Relaxed structures from a DFT study of a Si dangling bond (backed by three N) near the interface of Si3N4 on the polar faces of GaN

They can include metastable forms and reference structures, such as a clean host or a free molecule. Learned potentials proposed many of the starting structures, and made any amorphous part.

A reaction's end (FGa75H21N146Si50, net moment 1 μB), relaxed in r2SCAN:
293
Lattice="11.4786 0 0 -0.4415 11.4701 0 -0.2932 -0.2245 23.9293" pbc="T T T"
H 7.279 10.298 0.02
N 10.172 1.229 0.445
N 0.062 6.627 0.564
N 9.204 4.402 0.7
N 1.701 0.429 0.845
N 7.007 1.966 0.807
N 3.854 2.708 0.846
N 0.78 3.564 0.84
N 6.147 4.979 0.781
N 2.186 8.854 0.833
N 10.554 9.631 0.787
N 4.322 11.085 0.775
N 3.076 5.774 0.875
N 8.32 7.351 0.936
N 5.282 8.075 0.896
N 7.434 10.403 1.012
Ga 8.754 2.497 1.25
Ga 10.153 7.836 1.349
Ga 9.247 10.968 1.314
Ga 6.545 0.27 1.441
Ga 0.416 1.676 1.356
Ga 5.705 3.169 1.414
Ga 10.971 4.874 1.425
Ga 4.77 6.26 1.419
Ga 1.805 7.029 1.376
Ga 0.855 10.178 1.38
Ga 3.39 0.893 1.45
Ga 2.599 4.082 1.466
Ga 7.863 5.556 1.467
Ga 3.935 9.337 1.489
Ga 7.016 8.615 1.556
N 0.368 1.74 3.337
N 8.809 2.503 3.273
N 10.982 4.831 3.346
N 10.119 7.845 3.314
N 9.233 10.937 3.299
N 6.545 0.195 3.4
N 3.486 0.945 3.404
N 5.665 3.259 3.375
N 2.583 4.001 3.411
N 7.888 5.548 3.388
N 4.828 6.317 3.391
N 1.707 7.089 3.36
N 3.922 9.363 3.411
N 0.827 10.121 3.359
N 7.014 8.612 3.463
Ga 1.693 0.448 3.981
Ga 10.103 1.235 3.988
Ga 7.025 1.994 3.955
Ga 3.912 2.731 4.026
Ga 0.815 3.507 3.997
Ga 9.224 4.265 3.982
Ga 6.114 5.028 4.021
Ga 3.037 5.805 3.983
Ga -0.039 6.602 4.016
Ga 8.364 7.335 4.015
Ga 2.134 8.863 4.02
Ga 10.543 9.646 3.972
Ga 7.468 10.427 4.002
Ga 5.241 8.084 4.056
Ga 4.357 11.156 4.052
N 7.016 1.987 5.931
N 9.224 4.275 5.935
N 10.537 9.647 5.935
N 1.695 0.457 5.958
N 10.102 1.223 5.955
N 3.909 2.742 5.98
N 0.817 3.51 5.955
N 6.122 5.033 5.965
N 3.03 5.805 5.95
N -0.058 6.583 5.965
N 8.352 7.345 5.959
N 5.234 8.096 5.992
N 2.138 8.876 5.971
N 7.463 10.414 5.957
N 4.351 11.159 5.998
Ga 6.568 0.208 6.593
Ga 3.453 0.964 6.616
Ga 0.388 1.73 6.619
Ga 8.772 2.492 6.58
Ga 5.681 3.243 6.587
Ga 2.584 4.024 6.597
Ga 10.988 4.789 6.587
Ga 7.893 5.553 6.559
Ga 4.791 6.3 6.596
Ga 1.72 7.087 6.591
Ga 10.111 7.879 6.598
Ga 7.012 8.626 6.573
Ga 3.902 9.371 6.609
Ga 0.817 10.152 6.616
Ga 9.224 10.911 6.605
N 8.765 2.498 8.535
N 5.671 3.238 8.543
N 10.996 4.793 8.541
N 7.884 5.567 8.498
N 4.791 6.29 8.547
N 1.722 7.091 8.535
N 10.114 7.906 8.55
N 7 8.628 8.519
N 6.552 0.194 8.557
N 3.449 0.968 8.574
N 0.394 1.728 8.595
N 2.58 4.022 8.559
N 3.895 9.358 8.551
N 0.822 10.151 8.591
N 9.219 10.91 8.568
Ga 9.209 4.302 9.121
Ga 6.133 5.021 9.147
Ga -0.049 6.603 9.135
Ga 8.339 7.356 9.115
Ga 5.237 8.085 9.135
Ga 10.091 1.227 9.19
Ga 7 1.978 9.175
Ga 3.899 2.751 9.206
Ga 0.833 3.515 9.233
Ga 3.016 5.804 9.195
Ga 2.136 8.861 9.221
Ga 7.449 10.398 9.182
Ga 4.322 11.143 9.169
Ga 1.71 0.444 9.28
Ga 10.551 9.682 9.28
N 9.198 4.343 11.046
N 8.346 7.379 11.031
N 10.066 1.242 11.131
N 6.998 1.961 11.146
N 6.142 4.99 11.103
N 3.004 5.806 11.148
N -0.057 6.637 11.055
N 5.244 8.048 11.075
N 4.277 11.096 11.108
N 3.893 2.76 11.167
N 0.822 3.529 11.234
N 2.145 8.835 11.181
N 7.432 10.395 11.153
N 1.718 0.432 11.266
N 10.558 9.746 11.315
Ga 6.478 0.157 11.702
Ga 8.779 2.565 11.689
Ga 5.672 3.217 11.738
Ga 10.957 4.873 11.65
Ga 7.875 5.626 11.709
Ga 4.799 6.254 11.696
Ga 10.094 7.9 11.724
Ga 6.999 8.589 11.695
Ga 3.93 9.286 11.745
Ga 1.671 7.057 11.821
Ga 3.49 0.965 11.86
Ga 0.35 1.712 11.851
Ga 2.591 4.053 11.896
Ga 9.13 11 11.865
Ga 0.929 10.108 12.012
H 3.762 1.128 13.442
H 0.208 1.532 13.39
N 6.104 0.002 13.533
N 8.948 2.949 13.539
N 10.786 5.205 13.583
N 8.071 5.774 13.628
N 5.003 6.083 13.611
N 9.992 7.821 13.618
N 6.973 8.27 13.582
N 1.394 7.13 13.747
N 4.055 8.672 13.741
N 5.57 3.131 13.849
N 2.917 4.262 13.796
N 9.029 -0.007 13.931
H -0.026 4.54 14.002
N 1.575 9.826 13.962
H 6.541 3.396 14.061
Si 9.144 4.572 14.076
Si 8.399 7.419 14.143
H 4.267 9.608 14.123
Si 5.488 7.608 14.187
Si 4.529 4.602 14.283
Si -0.231 6.842 14.271
H 0.416 2.669 14.453
Si 2.376 8.341 14.487
H 9.328 10.968 14.482
Si 5.606 1.324 14.565
Si 6.959 11.176 14.605
Si 8.839 1.717 14.706
N 0.524 3.403 15.159
N 7.256 1.378 15.268
Si 2.135 3.911 15.268
Si 0.914 10.622 15.256
N 1.54 0.836 15.499
N 9.182 4.319 15.738
N 10.69 10.664 15.675
N 8.471 7.873 15.835
N 4.662 0.492 15.902
N 10.092 1.835 15.911
N 3.391 2.81 15.863
N 5.692 7.627 15.904
N 6.556 10.169 15.893
N -0.412 6.79 16.019
N 4.751 4.84 16.093
Si 10.583 3.463 16.189
N 2.799 8.04 16.173
Si -0.096 0.818 16.29
Si 3.037 1.219 16.266
H 5.541 5.465 16.287
H 8.933 5.069 16.37
N 1.921 5.249 16.405
Si 7.047 8.6 16.426
Si 9.779 7.589 16.917
Si 4.373 7.934 16.902
N 1.303 10.051 16.897
Si 5.286 10.874 16.927
Si 4.548 3.322 17.048
H 6.446 2.074 17.078
Si 0.451 5.756 17.166
Si 3.343 5.397 17.289
Si -0.356 10.207 17.301
F 7.011 5.519 17.437
N 4.252 9.582 17.519
N 11.046 4.216 17.622
Si 2.51 9.174 17.608
N 5.722 2.363 17.742
N 2.612 1.372 17.916
N 10.312 8.925 17.943
N -0.134 0.329 18.006
N 9.348 6.46 18.116
N 4.059 6.684 18.088
N 7.152 8.81 18.112
N 6.877 0.121 18.177
N 3.492 3.995 18.219
H 2.093 0.605 18.319
N 0.578 6.746 18.593
H 8.723 2.135 18.711
Si 7.83 6.005 18.791
Si 7.392 10.346 18.897
Si 2.672 2.713 18.971
N 9.644 2.208 19.135
Si 10.028 3.899 19.074
Si 5.95 1.26 19.181
N 2.111 8.84 19.328
Si 10.372 0.69 19.431
N 8.353 4.443 19.367
Si 10.528 6.514 19.385
N 8.999 10.679 19.524
Si 6.534 7.981 19.618
Si 10.126 9.301 19.658
Si 4.308 6.285 19.839
Si 1.597 7.261 19.941
N 5.013 -0.072 19.957
N 1.301 3.021 19.975
N 3.83 2.291 20.133
N 10.925 4.979 20.085
N 5.431 4.889 20.177
N 2.565 5.852 20.242
N 9.922 7.784 20.345
N 4.902 7.908 20.271
N 6.665 9.676 20.306
N 6.422 2.473 20.388
N 7.543 6.82 20.376
N 2.168 0.317 20.501
Si 7.136 4.048 20.467
Si 1.122 4.653 20.612
N -0.001 9.891 20.6
Si 1.743 10.057 20.585
Si 3.804 0.72 20.804
Si 4.916 3.356 20.774
Si 4.842 9.687 20.799
N 11.008 0.934 21.143
Si 1.148 1.585 21.065
H -0.361 10.699 21.123
Si 8.733 7.383 21.522
H 0.185 8.227 21.539
N 0.731 7.366 21.579
N 3.168 9.873 21.666
Si 7.294 10.073 21.897
N 8.376 0.287 22.129
N 7.381 4.295 22.206
N 0.801 4.822 22.327
N 4.537 3.627 22.43
N 9.591 6.025 22.401
N 8.281 8.781 22.368
N 5.564 10.132 22.403
H 7.567 0.825 22.459
N 4.101 0.929 22.479
Si 9.812 1.256 22.498
N 1.695 2.29 22.545
N 10.139 3.032 22.529
H 5.503 6.112 22.578
Si -0.13 6.232 22.667
Si 8.994 4.401 22.852
Si 4.082 10.812 22.949
Si 0.399 3.346 23.046
Si 5.805 4.718 22.961
Si 3.448 2.394 23.053
H 1.948 8.622 23.74
H 10.164 9.386 23.695
H 5.028 7.903 23.805
H 7.971 7.278 23.854

A reaction's end (FGa75H21N146Si50, net moment 1 μB), relaxed in r2SCAN under constraints:
293
Lattice="11.4786 0 0 -0.4415 11.4701 0 -0.2932 -0.2245 23.9293" pbc="T T T"
H 7.265 10.293 0.027
N 10.167 1.235 0.445
N 0.05 6.633 0.56
N 9.192 4.409 0.694
N 1.695 0.435 0.843
N 7 1.971 0.802
N 3.846 2.716 0.845
N 0.771 3.571 0.841
N 6.141 4.984 0.773
N 2.178 8.86 0.835
N 10.549 9.638 0.789
N 4.312 11.094 0.784
N 3.068 5.78 0.869
N 8.313 7.358 0.937
N 5.275 8.082 0.898
N 7.427 10.407 1.016
Ga 8.746 2.502 1.252
Ga 9.242 10.975 1.318
Ga 6.539 0.276 1.446
Ga 0.411 1.682 1.359
Ga 5.699 3.174 1.413
Ga 10.96 4.878 1.425
Ga 4.762 6.265 1.418
Ga 1.798 7.034 1.376
Ga 10.146 7.843 1.353
Ga 0.851 10.185 1.386
Ga 3.381 0.903 1.457
Ga 2.592 4.089 1.469
Ga 7.854 5.562 1.468
Ga 3.927 9.342 1.494
Ga 7.008 8.619 1.565
N 0.364 1.744 3.337
N 8.804 2.507 3.272
N 10.976 4.835 3.345
N 10.114 7.849 3.316
N 9.229 10.941 3.3
N 6.541 0.2 3.402
N 3.482 0.95 3.408
N 5.661 3.263 3.373
N 2.578 4.005 3.411
N 7.883 5.552 3.387
N 4.823 6.32 3.388
N 1.703 7.093 3.359
N 3.918 9.367 3.414
N 0.824 10.126 3.362
N 7.01 8.615 3.468
Ga 1.689 0.453 3.988
Ga 10.1 1.24 3.992
Ga 7.02 1.999 3.96
Ga 3.908 2.736 4.03
Ga 0.811 3.511 4
Ga 9.219 4.269 3.985
Ga 6.109 5.032 4.023
Ga 3.033 5.809 3.987
Ga -0.043 6.605 4.019
Ga 8.36 7.338 4.02
Ga 2.13 8.866 4.024
Ga 10.539 9.65 3.976
Ga 7.464 10.431 4.007
Ga 5.237 8.086 4.061
Ga 4.353 11.16 4.057
N 7.014 1.989 5.932
N 9.222 4.277 5.936
N 10.536 9.65 5.937
N 1.695 0.459 5.961
N 10.1 1.226 5.956
N 3.909 2.745 5.981
N 0.817 3.512 5.955
N 6.121 5.035 5.965
N 3.029 5.807 5.951
N -0.058 6.585 5.965
N 8.35 7.347 5.96
N 5.233 8.098 5.995
N 2.137 8.879 5.973
N 7.461 10.417 5.959
N 4.35 11.162 6.001
Ga 6.567 0.21 6.599
Ga 3.453 0.967 6.622
Ga 0.387 1.733 6.623
Ga 8.77 2.494 6.585
Ga 5.68 3.246 6.593
Ga 2.584 4.026 6.601
Ga 10.987 4.791 6.591
Ga 7.891 5.555 6.564
Ga 4.791 6.302 6.602
Ga 1.72 7.088 6.595
Ga 10.11 7.881 6.602
Ga 7.011 8.628 6.578
Ga 3.901 9.374 6.615
Ga 0.815 10.154 6.622
Ga 9.223 10.913 6.609
N 8.766 2.498 8.538
N 5.673 3.239 8.545
N 11 4.793 8.542
N 7.886 5.568 8.5
N 4.794 6.291 8.549
N 1.725 7.091 8.537
N 7.002 8.629 8.522
N 6.554 0.195 8.561
N 3.452 0.969 8.578
N 0.396 1.729 8.596
N 2.584 4.022 8.561
N 10.116 7.907 8.551
N 3.898 9.359 8.555
N 0.823 10.151 8.594
N 9.221 10.909 8.57
Ga 9.212 4.303 9.124
Ga -0.047 6.604 9.137
Ga 8.341 7.357 9.12
Ga 5.24 8.085 9.142
Ga 10.094 1.227 9.192
Ga 6.999 1.979 9.184
Ga 3.903 2.752 9.216
Ga 0.839 3.515 9.239
Ga 6.135 5.02 9.156
Ga 3.019 5.804 9.201
Ga 2.139 8.862 9.225
Ga 7.45 10.399 9.189
Ga 4.325 11.143 9.178
Ga 1.713 0.444 9.285
Ga 10.552 9.682 9.286
N 9.205 4.342 11.046
N 8.351 7.38 11.034
N 10.071 1.24 11.131
N 6.147 4.988 11.109
N 3.011 5.805 11.149
N -0.052 6.639 11.055
N 5.25 8.047 11.08
N 4.283 11.095 11.115
N 6.998 1.96 11.152
N 3.901 2.759 11.173
N 0.833 3.527 11.237
N 2.15 8.834 11.183
N 7.435 10.395 11.158
N 1.724 0.43 11.268
N 10.56 9.744 11.319
Ga 10.967 4.871 11.646
Ga 6.483 0.155 11.716
Ga 8.781 2.562 11.686
Ga 7.88 5.625 11.712
Ga 4.804 6.253 11.707
Ga 10.097 7.898 11.733
Ga 7.005 8.587 11.704
Ga 5.677 3.218 11.764
Ga 1.678 7.053 11.821
Ga 3.935 9.284 11.751
Ga 3.495 0.965 11.865
Ga 0.355 1.712 11.852
Ga 2.605 4.053 11.914
Ga 9.133 11.001 11.872
Ga 0.932 10.106 12.012
H 3.769 1.122 13.446
H 0.212 1.519 13.389
N 6.113 -0.005 13.549
N 8.955 2.944 13.531
N 10.805 5.2 13.574
N 8.09 5.772 13.625
N 5.016 6.094 13.613
N 10 7.817 13.628
N 6.984 8.274 13.591
N 1.404 7.123 13.746
N 4.058 8.676 13.743
N 2.947 4.27 13.8
N 9.033 -0.007 13.935
N 5.583 3.133 13.865
H -0.008 4.533 13.994
N 1.571 9.814 13.963
H 6.554 3.39 14.084
Si 9.163 4.567 14.064
H 4.265 9.613 14.126
Si 8.404 7.414 14.152
Si 5.496 7.612 14.194
Si 4.552 4.628 14.331
Si -0.219 6.834 14.27
H 0.451 2.648 14.449
Si 2.383 8.334 14.486
H 9.331 10.967 14.485
Si 5.609 1.324 14.575
Si 6.97 11.173 14.623
Si 8.844 1.723 14.71
N 0.553 3.391 15.146
N 7.263 1.377 15.279
Si 2.162 3.904 15.263
Si 0.898 10.595 15.258
N 1.525 0.805 15.503
N 9.254 4.315 15.713
N 10.676 10.64 15.682
N 8.476 7.88 15.849
N 4.66 0.466 15.905
N 10.106 1.829 15.909
N 3.366 2.753 15.851
N 5.686 7.658 15.904
N 6.588 10.173 15.929
N -0.392 6.789 16.021
N 4.732 4.824 16.102
Si 10.625 3.453 16.177
N 2.801 8.04 16.177
Si -0.1 0.798 16.286
Si 3.021 1.179 16.274
H 8.9 5.008 16.352
H 5.983 5.244 16.429
N 1.947 5.251 16.397
Si 7.044 8.586 16.445
F 7.016 5.298 16.694
Si 9.792 7.578 16.906
Si 4.373 7.932 16.904
N 1.291 10.033 16.903
Si 5.277 10.865 16.925
Si 4.519 3.31 17.009
H 6.426 2.069 17.076
Si 3.416 5.39 17.233
Si 0.485 5.751 17.159
Si -0.364 10.194 17.306
N 4.247 9.58 17.534
N 11.073 4.206 17.62
Si 2.509 9.168 17.61
N 5.692 2.351 17.732
N 2.599 1.353 17.925
N 10.304 8.913 17.949
N -0.143 0.318 18.008
N 9.365 6.445 18.107
N 4.073 6.686 18.096
N 6.864 0.118 18.181
N 3.484 3.993 18.206
N 7.102 8.771 18.155
H 2.072 0.599 18.34
N 0.592 6.74 18.597
H 8.733 2.134 18.652
Si 7.876 6.037 18.84
Si 7.38 10.355 18.894
Si 2.662 2.72 18.953
Si 10.037 3.898 19.048
N 9.631 2.211 19.124
Si 5.926 1.266 19.166
N 8.331 4.446 19.332
N 2.109 8.843 19.34
Si 10.361 0.692 19.423
Si 10.545 6.513 19.381
N 8.987 10.675 19.514
Si 6.526 8.084 19.712
Si 10.12 9.3 19.655
Si 4.285 6.278 19.831
Si 1.599 7.264 19.948
N 4.99 -0.067 19.96
N 1.29 3.023 19.97
N 3.81 2.299 20.133
N 10.91 4.975 20.083
N 5.424 4.899 20.176
N 2.564 5.857 20.263
N 9.918 7.779 20.339
N 4.904 7.916 20.266
N 6.654 9.731 20.327
N 6.402 2.474 20.377
Si 7.114 4.043 20.445
N 7.525 6.872 20.36
N 2.151 0.318 20.512
Si 1.112 4.651 20.611
N -0.016 9.893 20.606
Si 1.728 10.06 20.59
Si 3.785 0.734 20.805
Si 4.897 3.364 20.766
Si 4.805 9.724 20.808
N 10.992 0.941 21.139
Si 1.134 1.594 21.063
H -0.376 10.706 21.121
Si 8.733 7.404 21.524
H 0.179 8.234 21.54
N 0.721 7.371 21.579
N 3.153 9.875 21.677
Si 7.28 10.107 21.921
N 8.362 0.308 22.138
N 7.373 4.302 22.185
N 0.783 4.829 22.324
N 4.525 3.635 22.425
N 9.57 6.038 22.394
N 8.264 8.799 22.358
N 5.545 10.146 22.41
N 4.087 0.937 22.48
H 7.557 0.853 22.469
Si 9.806 1.268 22.501
N 1.682 2.299 22.544
N 10.129 3.041 22.528
H 5.499 6.119 22.572
Si -0.142 6.24 22.667
Si 8.98 4.405 22.846
Si 0.389 3.353 23.048
Si 5.796 4.723 22.952
Si 4.064 10.824 22.962
Si 3.436 2.403 23.053
H 1.942 8.629 23.742
H 10.169 9.397 23.698
H 5.021 7.912 23.807
H 7.963 7.28 23.856

A reaction's end (FGa75H21N146Si50, net moment 1 μB), relaxed in r2SCAN:
293
Lattice="11.4786 0 0 -0.4415 11.4701 0 -0.2932 -0.2245 23.9293" pbc="T T T"
H 7.249 10.3 0.019
N 10.172 1.23 0.436
N 0.045 6.633 0.536
N 9.194 4.407 0.684
N 1.696 0.432 0.827
N 7 1.966 0.784
N 3.847 2.713 0.843
N 0.772 3.566 0.838
N 6.142 4.98 0.771
N 2.177 8.858 0.828
N 10.549 9.636 0.777
N 4.312 11.09 0.78
N 3.068 5.776 0.853
N 8.313 7.356 0.923
N 5.273 8.078 0.891
N 7.426 10.404 1.006
Ga 8.744 2.498 1.258
Ga 10.144 7.842 1.35
Ga 9.242 10.972 1.318
Ga 0.413 1.675 1.362
Ga 5.703 3.167 1.417
Ga 10.96 4.876 1.425
Ga 4.758 6.263 1.421
Ga 1.797 7.03 1.367
Ga 0.85 10.184 1.386
Ga 6.541 0.276 1.452
Ga 3.378 0.899 1.462
Ga 2.593 4.09 1.47
Ga 7.857 5.563 1.466
Ga 3.926 9.337 1.494
Ga 7.006 8.614 1.56
N 0.364 1.742 3.333
N 8.802 2.507 3.267
N 10.975 4.834 3.34
N 1.701 7.091 3.348
N 10.114 7.849 3.308
N 9.228 10.94 3.293
N 6.541 0.2 3.4
N 3.481 0.949 3.405
N 5.662 3.261 3.37
N 2.578 4.005 3.408
N 7.882 5.552 3.381
N 4.821 6.318 3.386
N 3.917 9.366 3.41
N 0.823 10.126 3.357
N 7.009 8.614 3.461
Ga 1.688 0.451 3.992
Ga 10.098 1.239 3.99
Ga 7.021 1.998 3.966
Ga 3.908 2.736 4.031
Ga 0.81 3.51 4
Ga 9.218 4.269 3.985
Ga 6.11 5.032 4.023
Ga 3.031 5.809 3.989
Ga -0.044 6.604 4.016
Ga 8.36 7.338 4.018
Ga 2.129 8.864 4.021
Ga 10.538 9.649 3.976
Ga 7.465 10.429 4.007
Ga 5.237 8.085 4.059
Ga 4.352 11.159 4.057
N 7.014 1.99 5.934
N 9.222 4.277 5.935
N 10.536 9.65 5.935
N 1.694 0.46 5.961
N 10.099 1.226 5.953
N 3.909 2.746 5.981
N 0.816 3.513 5.955
N 6.121 5.036 5.965
N 3.028 5.808 5.951
N -0.059 6.586 5.962
N 8.35 7.347 5.958
N 5.233 8.099 5.992
N 2.137 8.878 5.969
N 7.461 10.416 5.958
N 4.349 11.162 6
Ga 6.567 0.211 6.597
Ga 3.451 0.968 6.621
Ga 0.384 1.734 6.622
Ga 8.771 2.495 6.586
Ga 5.681 3.247 6.593
Ga 2.582 4.027 6.6
Ga 10.985 4.792 6.591
Ga 7.892 5.556 6.563
Ga 4.79 6.304 6.599
Ga 1.717 7.09 6.594
Ga 10.11 7.881 6.6
Ga 7.011 8.627 6.576
Ga 3.9 9.374 6.612
Ga 0.816 10.155 6.621
Ga 9.223 10.915 6.607
N 8.765 2.501 8.542
N 5.673 3.242 8.549
N 10.995 4.797 8.546
N 7.886 5.571 8.503
N 4.791 6.296 8.55
N 1.721 7.094 8.539
N 7.002 8.629 8.522
N 6.554 0.197 8.561
N 3.45 0.972 8.581
N 0.393 1.733 8.599
N 2.581 4.024 8.564
N 10.114 7.909 8.552
N 3.897 9.362 8.555
N 0.825 10.156 8.597
N 9.222 10.914 8.57
Ga 9.209 4.304 9.127
Ga 6.135 5.026 9.148
Ga -0.05 6.607 9.137
Ga 8.341 7.359 9.12
Ga 5.24 8.09 9.138
Ga 10.092 1.231 9.196
Ga 7.001 1.979 9.184
Ga 3.902 2.755 9.208
Ga 0.833 3.518 9.235
Ga 3.017 5.807 9.194
Ga 2.138 8.865 9.222
Ga 7.453 10.399 9.181
Ga 4.325 11.147 9.168
Ga 1.709 0.451 9.285
Ga 10.553 9.684 9.28
N 8.35 7.38 11.041
N 10.069 1.246 11.141
N 9.198 4.343 11.057
N 6.147 4.998 11.103
N 3.008 5.807 11.149
N -0.056 6.641 11.062
N 5.25 8.054 11.083
N 4.283 11.101 11.114
N 7.002 1.957 11.159
N 3.903 2.765 11.179
N 0.824 3.533 11.241
N 2.15 8.838 11.186
N 7.443 10.392 11.152
N 1.728 0.442 11.294
N 10.565 9.747 11.322
Ga 10.959 4.875 11.645
Ga 6.492 0.145 11.707
Ga 8.779 2.565 11.699
Ga 5.688 3.228 11.747
Ga 7.876 5.628 11.711
Ga 4.802 6.26 11.688
Ga 10.096 7.907 11.727
Ga 7.006 8.593 11.7
Ga 3.934 9.29 11.745
Ga 3.509 0.972 11.84
Ga 1.677 7.058 11.814
Ga 0.348 1.721 11.859
Ga 2.594 4.056 11.892
Ga 9.138 10.999 11.863
Ga 0.932 10.111 12.011
H 0.185 1.56 13.401
N 6.102 -0.089 13.531
H 4.008 1.21 13.519
N 8.939 2.951 13.559
N 10.786 5.203 13.587
N 8.072 5.774 13.641
N 4.999 6.095 13.609
N 9.994 7.821 13.631
N 6.979 8.274 13.597
N 1.402 7.125 13.748
N 5.594 3.168 13.823
N 2.935 4.25 13.796
N 4.055 8.67 13.753
N 9.014 -0.006 13.953
H -0.02 4.539 13.994
N 1.586 9.819 13.974
H 6.563 3.406 14.061
Si 9.144 4.571 14.081
Si 8.399 7.416 14.146
H 4.27 9.614 14.114
Si 5.487 7.613 14.18
Si 4.553 4.6 14.259
Si -0.222 6.838 14.258
H 0.419 2.67 14.436
Si 5.495 1.267 14.48
Si 2.381 8.335 14.487
H 9.32 10.969 14.486
Si 6.944 11.166 14.619
Si 8.8 1.705 14.71
N 7.201 1.365 15.239
N 0.536 3.392 15.157
Si 2.152 3.894 15.258
Si 0.918 10.616 15.256
N 1.534 0.832 15.498
N 10.692 10.653 15.676
N 9.191 4.335 15.755
N 4.636 0.441 15.916
N 10.073 1.833 15.917
N 3.4 2.788 15.863
N 5.684 7.611 15.905
N 8.468 7.85 15.86
N 6.57 10.153 15.927
N -0.388 6.784 16.014
N 4.776 4.827 16.091
Si 10.592 3.454 16.177
N 2.793 8.029 16.185
Si -0.107 0.814 16.276
Si 3.033 1.197 16.271
H 5.552 5.471 16.261
H 9.053 5.137 16.354
N 1.949 5.239 16.397
Si 7.034 8.573 16.44
Si 9.81 7.589 16.897
Si 4.365 7.925 16.9
N 1.308 10.054 16.906
Si 5.266 10.856 16.917
H 6.418 2.018 17.028
Si 4.558 3.301 17.033
Si 0.484 5.749 17.149
Si 3.373 5.386 17.278
Si -0.349 10.205 17.297
N 4.255 9.561 17.538
N 11.076 4.202 17.613
Si 2.512 9.169 17.608
N 5.736 2.344 17.724
F 6.835 5.94 17.776
N 2.598 1.368 17.918
N 10.322 8.915 17.936
N -0.136 0.32 18.001
N 9.425 6.434 18.099
N 4.078 6.673 18.099
N 6.869 0.105 18.169
N 3.51 3.985 18.213
N 7.095 8.751 18.152
H 2.065 0.61 18.319
H 8.772 2.136 18.637
N 0.632 6.742 18.58
Si 8.01 5.965 18.853
Si 7.386 10.346 18.876
Si 2.669 2.712 18.96
N 9.661 2.195 19.127
Si 10.099 3.868 19.07
Si 5.947 1.252 19.163
N 2.12 8.842 19.337
Si 10.378 0.675 19.424
N 8.392 4.409 19.373
Si 10.604 6.514 19.384
N 8.992 10.662 19.5
Si 10.125 9.292 19.643
Si 6.515 8.122 19.718
Si 4.304 6.262 19.846
N 4.992 -0.069 19.949
Si 1.627 7.261 19.945
N 1.298 3.021 19.969
N 3.823 2.295 20.127
N 10.959 4.976 20.076
N 5.444 4.884 20.17
N 7.511 6.851 20.239
N 2.587 5.848 20.267
N 9.914 7.768 20.319
N 4.91 7.908 20.272
N 6.652 9.747 20.315
N 6.416 2.46 20.372
N 2.156 0.316 20.5
Si 7.134 4.018 20.46
Si 1.142 4.645 20.63
N -0.013 9.883 20.596
Si 1.731 10.06 20.584
Si 3.789 0.731 20.801
Si 4.91 3.355 20.77
Si 4.793 9.734 20.808
N 11 0.924 21.136
Si 1.138 1.585 21.065
H -0.375 10.693 21.118
N 0.721 7.355 21.549
Si 8.714 7.367 21.479
H 0.187 8.223 21.514
N 3.151 9.876 21.67
Si 7.272 10.093 21.919
N 8.372 0.281 22.143
N 7.375 4.294 22.184
N 0.791 4.824 22.329
N 8.213 8.74 22.311
N 4.529 3.629 22.42
N 9.562 6.019 22.354
N 5.54 10.143 22.4
H 7.578 0.813 22.523
N 4.09 0.934 22.473
Si 9.815 1.251 22.512
N 1.688 2.297 22.537
N 10.135 3.031 22.513
H 5.508 6.109 22.561
Si -0.147 6.234 22.659
Si 8.983 4.389 22.846
Si 5.797 4.715 22.96
Si 4.063 10.824 22.968
Si 3.439 2.398 23.057
Si 0.391 3.346 23.051
H 1.943 8.632 23.735
H 10.19 9.399 23.685
H 7.96 7.281 23.842
H 5.017 7.904 23.8
